Relaxed surfaces of Cs4Te3S3 (P1)

Miller indices refer to the conventional cell with roughly a = 7.2 Å, b = 7.2 Å, c = 8.3 Å, alpha = 90.0°, beta = 90.0°, gamma = 110.0°. A slab's termination, or an adsorbate's site, needn't be the most stable one. Unless it was free, the lattice is the bulk crystal's, which may come from another functional.

A (001) slab (8 Cs, 6 S and 6 Te atoms), relaxed in r2SCAN+rVV10 with the first 9 atoms held:
20
Lattice="7.0021 0 0 2.4261 6.5631 0 0 0 31.778" pbc="T T F"
Cs 8.928 5.938 12.542
S 5.376 5.833 13.841
S 7.339 2.69 13.852
Cs 3.728 2.624 14.828
Te 6.819 4.566 15.317
Cs 0.845 0.299 16.461
Te 4.413 0.448 17.881
S 2.083 3.665 17.968
Cs 5.78 3.723 19.193
Cs 0.848 0.276 8.28
Te 4.373 0.531 9.455
S 2.055 3.756 9.77
Cs 5.759 3.816 10.929
Te 2.61 1.864 11.138
Te 2.563 1.816 19.431
Cs 8.97 5.831 20.905
S 7.37 2.563 22.108
S 5.267 5.649 22.114
Cs 3.722 2.297 23.12
Te 6.733 4.389 23.518

A (001) slab (8 Cs, 6 S and 6 Te atoms), relaxed in r2SCAN+rVV10 with the first 8 atoms held:
20
Lattice="7.0021 0 0 2.4261 6.5631 0 0 0 31.5489" pbc="T T F"
Te 4.413 0.448 13.529
S 2.083 3.665 13.617
Cs 5.78 3.723 14.841
Te 2.571 1.821 15.088
Cs 8.991 5.836 16.461
S 7.401 2.587 17.771
S 5.438 5.731 17.76
Cs 3.79 2.521 18.747
Cs 8.773 6.021 8.345
S 7.3 2.654 9.491
S 5.34 5.794 9.472
Cs 3.677 2.589 10.435
Te 6.75 4.507 10.964
Cs 0.852 0.278 12.156
Te 6.891 4.464 19.231
Cs 0.891 0.263 20.431
S 2.141 3.703 21.606
Te 4.439 0.391 22.001
Cs 6.005 3.596 23.136
Te 2.635 2.037 23.256

A (010) slab (8 Cs, 6 S and 6 Te atoms), relaxed in r2SCAN+rVV10 with the first 7 atoms held:
20
Lattice="6.9971 0 0 -0.0746 8.2711 0 0 0 28.6411" pbc="T T F"
Te 0.201 7.019 12.35
S 1.855 0.201 13.505
Cs 5.254 1.507 13.884
S 0.26 4.341 14.757
Cs 3.846 5.849 14.781
Te 1.821 2.857 15.838
Cs 0.666 7.459 16.697
S 3.026 5.199 7.898
Cs 6.58 5.981 8.17
Te 4.101 3.395 9.011
Cs 3.127 7.834 10.221
S 6.585 0.255 10.599
Te 4.797 4.525 11.432
Cs 1.272 3.162 11.579
S 4.101 0.219 17.002
Cs 5.836 3.147 18.028
Te 2.374 4.403 18.113
Te 4.733 7.056 18.813
S 6.224 0.307 20.01
Cs 2.566 1.197 20.254

A (100) slab (8 Cs, 6 S and 6 Te atoms), relaxed in r2SCAN+rVV10 with the first 6 atoms held:
20
Lattice="7.0021 0 0 0.0622 8.2712 0 0 0 28.5327" pbc="T T F"
Te 0.083 5.378 12.221
Te 1.925 3.836 13.614
Cs 5.359 2.418 13.78
Cs 4.076 6.781 14.753
S 0.524 8.082 14.841
Te 1.905 1.303 16.091
Cs 6.605 6.689 8.322
S 3.014 7.764 8.277
Te 4.314 1.009 9.526
Cs 3.242 4.866 10.227
S 6.572 3.866 10.416
Cs 1.194 0.76 11.437
S 4.853 7.95 11.475
S 4.262 3.853 16.905
Cs 0.893 5.131 17.043
S 2.545 8.099 17.928
Cs 5.855 0.772 18.032
Te 4.587 5.302 18.802
Cs 2.656 2.445 20.2
Te 6.183 3.823 20.487

A (10-1) slab (12 Cs, 9 S and 9 Te atoms), relaxed in r2SCAN+rVV10 with the first 12 atoms held:
30
Lattice="7.0021 0 0 -2.3639 10.6223 0 0 0 30.9805" pbc="T T F"
Cs 5.359 5.689 12.57
Cs 0.865 9.787 13.3
S 4.171 8.87 14.113
Te 0.021 0.55 14.626
S 0.462 4.295 15.015
Te 1.905 6.24 15.076
Cs 4.014 3.218 15.749
Te 1.863 0.198 16.673
Cs -1.186 7.078 16.895
S 2.425 6.277 17.456
Cs 2.933 9.808 17.68
Cs 0.803 3.283 18.41
Cs 2.88 5.037 8.186
S -0.678 4.881 9.117
Te 0.087 7.128 9.492
S 2.871 0.145 9.961
Te 4.321 2.039 10.087
Cs 4.111 9.753 10.664
Te 1.955 6.683 11.474
Cs 1.13 2.917 11.717
S 4.746 2.211 12.449
S 4.24 2.403 19.251
Te 4.672 4.69 19.895
S 5.036 8.418 20.063
Te -0.424 10.282 20.09
Cs 1.387 7.169 20.823
Cs 6.018 0.281 22.11
Te -0.755 4.288 22.146
S 0.282 10.143 22.407
Cs 2.732 2.895 22.496

A (101) slab (12 Cs, 9 S and 9 Te atoms), relaxed in r2SCAN+rVV10 with the first 10 atoms held:
30
Lattice="7.0021 0 0 2.4882 10.4948 0 0 0 30.7841" pbc="T T F"
Cs 4.076 0.85 13.402
S 6.659 7.767 13.362
Cs 3.353 8.768 14.071
S 0.524 1.809 14.285
Cs 5.421 4.507 15.087
Te 7.147 7.792 15.721
Te 1.987 5.718 15.844
Te 1.967 2.192 16.193
S 4.975 10.377 16.769
Cs 5.878 0.611 17.422
S 6.488 1.355 8.373
Cs 6.474 4.746 8.483
Cs 3.166 2.263 8.751
S 2.895 5.77 9.098
Cs 7.991 8.606 9.86
Te 4.467 9.753 10.614
Te 7.13 1.335 10.69
Te 4.325 6.218 11.005
S 4.85 3.903 11.573
Cs 1.273 4.661 12.315
S 4.328 3.731 18.366
Cs 4.126 7.335 18.532
Cs 8.009 4.634 19.294
S 7.449 8.239 19.454
Cs 2.862 0.567 20.195
Te 4.632 3.79 20.751
Te 6.368 1.7 21.226
Te 8.961 8.737 21.269
S 2.809 6.522 21.762
Cs 6.293 6.66 22.615

A (01-1) slab (12 Cs, 9 S and 9 Te atoms), relaxed in r2SCAN+rVV10 with the first 10 atoms held:
30
Lattice="6.9971 0 0 2.3532 10.6198 0 0 0 30.9482" pbc="T T F"
Cs 3.094 4.384 13.305
S 6.51 4.881 14.262
Te 7.198 2.607 14.732
Te 4.174 7.798 14.899
S 2.613 9.632 14.967
Cs 3.846 0.183 15.918
S 1.78 3.034 16.538
Cs 8.275 6.516 16.884
Cs 5.18 3.826 17.643
Te 4.823 7.63 17.593
Cs 5.342 8.669 8.375
S 8.747 8.783 9.233
Te 2.649 6.598 9.707
Te 4.211 1.43 9.834
S 2.701 3.269 9.966
Cs 6.332 4.292 10.724
S 4.261 7.155 11.423
Cs 1.248 0.071 11.672
Te 4.823 1.088 12.497
Cs 7.623 7.901 12.583
Cs 0.637 0.289 18.366
S 4.069 0.801 19.349
Te 7.115 9.164 19.895
S 7.221 5.404 20.034
Te 1.821 3.605 20.152
Cs 3.412 6.802 21.062
S 8.599 9.714 21.74
Cs 5.772 2.65 21.922
Cs 4.957 10.537 22.489
Te 2.306 3.631 22.896

A (1-11) slab (12 Cs, 9 S and 9 Te atoms), relaxed in r2SCAN+rVV10 with the first 10 atoms held:
30
Lattice="8.0009 0 0 -3.8764 10.0651 0 0 0 29.7852" pbc="T T F"
Cs 3.976 6.703 12.91
Cs 0.123 1.542 13.498
S 6.282 4.435 14.447
S 1.983 4.337 14.608
Te 0.146 5.91 14.912
Te -1.848 8.823 15.21
S 2.181 8.854 15.319
Cs 4.223 1.789 15.983
Te 3.973 9.69 16.695
Cs 4.234 5.939 16.875
Cs -0.217 9.825 8.422
Cs 4.056 4.975 8.77
S 2.224 7.655 9.764
S -2.004 7.47 10.108
Te 4.151 9.083 10.133
Te 6.166 2.061 10.157
S 2.226 2.087 10.653
Cs 0.265 4.999 11.325
Te 4.133 2.916 11.863
Cs 0.357 9.245 12.256
Cs 0.192 3.455 17.62
Cs 0.292 8.295 18.27
S 6 1.073 19.09
S 2.217 1.094 19.238
Te 4.125 2.514 19.679
S -1.835 5.486 19.769
Te 2.165 5.573 20.419
Cs 4.483 8.544 20.464
Te -0.293 6.32 21.41
Cs -0.131 2.684 21.466

A (11-2) slab (16 Cs, 12 S and 12 Te atoms), relaxed in r2SCAN+rVV10 with the first 12 atoms held:
40
Lattice="11.4876 0 0 -0.0015 11.5908 0 0 0 28.3032" pbc="T T F"
Cs 10.726 10.54 13.342
Cs 6.619 4.556 13.458
S 7.568 1.116 13.678
Te 9.632 6.912 13.83
S 3.817 6.995 13.789
S 2.012 1.318 13.899
Te 3.164 9.3 14.037
Te 2.472 3.678 14.195
Cs 10.313 3.208 14.415
Cs 6.884 9.315 14.404
Cs 4.987 1.752 16.196
Cs 0.878 7.359 16.312
S 2.168 7.661 8.287
Te 2.511 9.959 8.706
Cs 10.429 9.127 8.797
Cs 4.956 7.656 10.483
Cs 0.581 1.962 10.588
S 1.622 10.184 10.939
S 9.415 4.106 11.048
S 7.837 10.074 11.034
Te 8.883 6.421 11.223
Te 8.179 0.861 11.363
Cs 1.109 6.67 11.509
Cs 4.59 0.364 11.626
Te 3.522 3.988 11.573
S 9.562 9.896 16.64
Te 3.835 9.714 16.719
S 7.697 4.047 16.756
Te 8.86 0.583 17.032
Cs 4.652 5.964 17.139
Te 8.265 6.387 17.086
S 1.762 4.045 17.388
Cs 1.046 0.507 17.545
Cs 6.835 9.816 19.106
Cs 10.415 4.393 19.312
S 3.808 1.461 19.438
S 7.651 6.556 19.409
Te 2.709 3.561 19.575
Te 9.392 0.834 19.747
Cs 6.552 3.356 20.108

A (011) slab (12 Cs, 9 S and 9 Te atoms), relaxed in r2SCAN+rVV10 with the first 12 atoms held:
30
Lattice="6.9971 0 0 -2.5024 10.503 0 0 0 31.1174" pbc="T T F"
Cs -1.076 8.996 12.584
Cs 3.921 2.572 13.362
S 4.156 6.071 13.582
Cs 0.741 5.027 13.85
S 0.335 1.38 14.286
Cs 2.826 9.126 15.377
Te 4.845 6.014 15.904
S -0.573 7.869 15.897
Te 1.895 0.898 16.057
Te 2.545 3.484 16.832
Cs 5.996 2.541 17.756
Cs 1.493 6.62 18.534
Cs 4.004 9.092 8.302
S -0.452 2.015 8.5
Cs 3.128 1.232 8.696
S 0.317 7.965 8.884
Cs 5.465 5.099 10.042
S 1.861 3.803 10.74
Te 1.762 7.364 10.716
Te 0.273 1.962 10.808
Te 2.427 9.903 11.624
S 1.809 10.075 18.649
Cs -1.577 9.122 19.082
S 4.866 5.477 19.556
Cs 2.889 2.586 20.561
S 6.474 1.486 21.001
Te 2.46 10.12 20.972
Te -0.563 4.93 21.298
Te 0.233 7.496 22.076
Cs 3.741 6.865 22.877

A (1-10) slab (12 Cs, 9 S and 9 Te atoms), relaxed in r2SCAN+rVV10 with the first 10 atoms held:
30
Lattice="8.0009 0 0 0.1197 8.2706 0 0 0 31.9759" pbc="T T F"
Cs 0.227 6.694 13.934
Cs 3.856 0.71 14.349
Te 6.033 3.764 15.029
S 2.061 3.851 15.1
Te 3.853 5.323 15.753
Te 0.026 1.201 16.447
S 6.282 7.996 16.907
S 1.983 8.007 17.094
Cs 0.123 5.078 17.778
Cs 4.115 2.346 18.042
Cs 4.545 6.471 8.532
Cs 7.749 0.831 8.743
Te 2.169 3.659 8.913
S 6.237 3.786 9.758
Te 0.134 5.261 9.919
Te 4.07 1.196 10.685
S 2.312 7.968 11.023
S 5.99 8.004 11.474
Cs 3.926 4.973 12.073
Cs 0.249 2.375 12.336
Cs 4.197 6.7 19.679
Cs 7.856 0.694 20.028
Te 2.021 3.745 20.863
S 6.033 3.846 20.918
Te 7.834 5.338 21.53
Te 3.961 1.194 22.232
S 2.219 7.957 22.547
S 5.94 7.944 22.656
Cs 4.137 5.258 23.541
Cs 7.931 2.128 23.617

A (-111) slab (12 Cs, 9 S and 9 Te atoms), relaxed in r2SCAN+rVV10 with the first 10 atoms held:
30
Lattice="8.0009 0 0 -3.8851 10.0738 0 0 0 29.8903" pbc="T T F"
Cs 0.227 5.933 12.906
Te 0.146 9.648 13.386
Cs 0.119 1.424 14.044
S -1.719 8.698 14.606
S 1.983 8.814 14.753
Te 3.853 5.845 15.182
Te 6.033 4.15 15.476
S 2.061 4.263 15.485
Cs 3.856 1.255 16.659
Cs 0.123 6.797 16.985
Cs 4.514 2.804 8.485
Te 4.133 6.365 8.758
Cs 0.464 8.186 9.4
S 2.291 5.353 9.905
S -2.011 5.692 10.109
Te -0.088 2.469 10.37
Te 2.075 0.77 10.559
S 6.09 1.009 10.99
Cs 4.008 8.099 11.973
Cs 4.009 3.468 12.351
Cs 4.051 9.197 17.579
Te 0.035 2.856 18.059
Cs 4.043 4.663 18.741
S 6.21 1.923 19.342
S 1.87 2.058 19.433
S -1.979 7.463 19.896
Te -0.139 9.029 19.975
Te 2.055 7.412 20.466
Cs -0.337 4.671 21.167
Cs -3.608 10.05 21.56

A (2-10) slab (16 Cs, 12 S and 12 Te atoms), relaxed in r2SCAN+rVV10 with the first 20 atoms held:
40
Lattice="8.2714 0 0 -0.1684 13.3079 0 0 0 32.1496" pbc="T T F"
S 7.97 3.267 13.477
S 3.712 12.331 13.504
Cs 2.289 5.638 13.601
Cs 0.598 10.347 13.622
Te 1.201 1.405 13.858
Te 5.21 11.016 14.858
Cs 5.079 1.943 15.076
Cs 6.644 6.303 15.096
S 8.035 0.009 15.243
Te 3.682 8.717 15.155
S 7.917 9.358 16.93
S 3.828 5.114 16.957
Cs 0.713 3.13 17.074
Cs 2.237 11.729 17.054
Te 1.149 7.496 17.31
Te 5.326 3.799 18.311
Cs 5.027 8.034 18.529
Cs 6.591 12.394 18.549
Te 3.798 1.5 18.608
S 7.982 6.1 18.696
Cs 6.213 7.391 8.566
S 7.514 10.371 9.897
Cs 0.694 4.31 10.276
S 3.55 6.32 10.32
Te 0.806 8.62 10.352
Te 5.138 4.79 11.336
Te 3.687 2.44 11.476
Cs 4.596 9.409 11.594
Cs 6.717 0.109 11.766
S 7.775 7.244 11.839
S 8.045 2.117 20.294
Cs 2.277 4.615 20.447
S 3.746 11.174 20.428
Cs 0.611 9.112 20.483
Te 1.273 0.291 20.738
Te 5.163 9.848 21.867
S 7.861 12.077 21.925
Cs 5.364 0.847 21.954
Te 3.545 7.723 22.565
Cs 2.273 11.143 23.695

A (-211) slab (16 Cs, 12 S and 12 Te atoms), relaxed in r2SCAN+rVV10 with the first 15 atoms held:
40
Lattice="10.797 0 0 -3.4173 11.0756 0 0 0 30.2746" pbc="T T F"
Te 4.58 0.046 12.55
S 5.316 9.06 12.557
S 4.093 5.96 14.179
S -0.182 7.687 14.175
Cs 9.955 0.839 14.547
Cs 5.787 2.883 14.843
Te 0.649 5.53 14.855
Cs 2.88 9.136 15.151
Cs 7.163 7.651 15.489
Te -0.764 10.978 15.519
S 2.437 2.306 15.735
Te 9.081 4.367 15.728
S 7.736 0.932 17.353
S -2.204 10.281 17.357
Cs 3.658 5.16 17.725
Cs 8.13 2.954 8.561
Te 0.871 2.731 9.165
S 0.436 5.065 9.345
S -0.357 1.808 11.027
S 6.208 3.445 11.304
Cs 2.124 7.595 11.397
Cs -2.223 9.785 11.626
Te 6.95 1.177 11.685
Cs 9.141 4.994 12.044
Cs 2.753 3.366 12.226
Te 5.512 6.663 12.372
Cs -0.532 7.297 17.99
Te 5.158 9.853 18.053
Cs 0.013 2.297 18.452
Cs 4.166 0.908 18.67
Te 7.172 4.2 18.666
S 6.936 6.581 18.983
Te 2.841 8.728 19.108
S 1.297 5.221 20.248
S 5.682 3.485 20.46
Cs 7.621 0.745 21.006
Te 2.109 3.254 21.398
Cs 4.361 6.396 21.563
Cs 8.971 5.273 21.703
Te -0.073 2.077 22.57
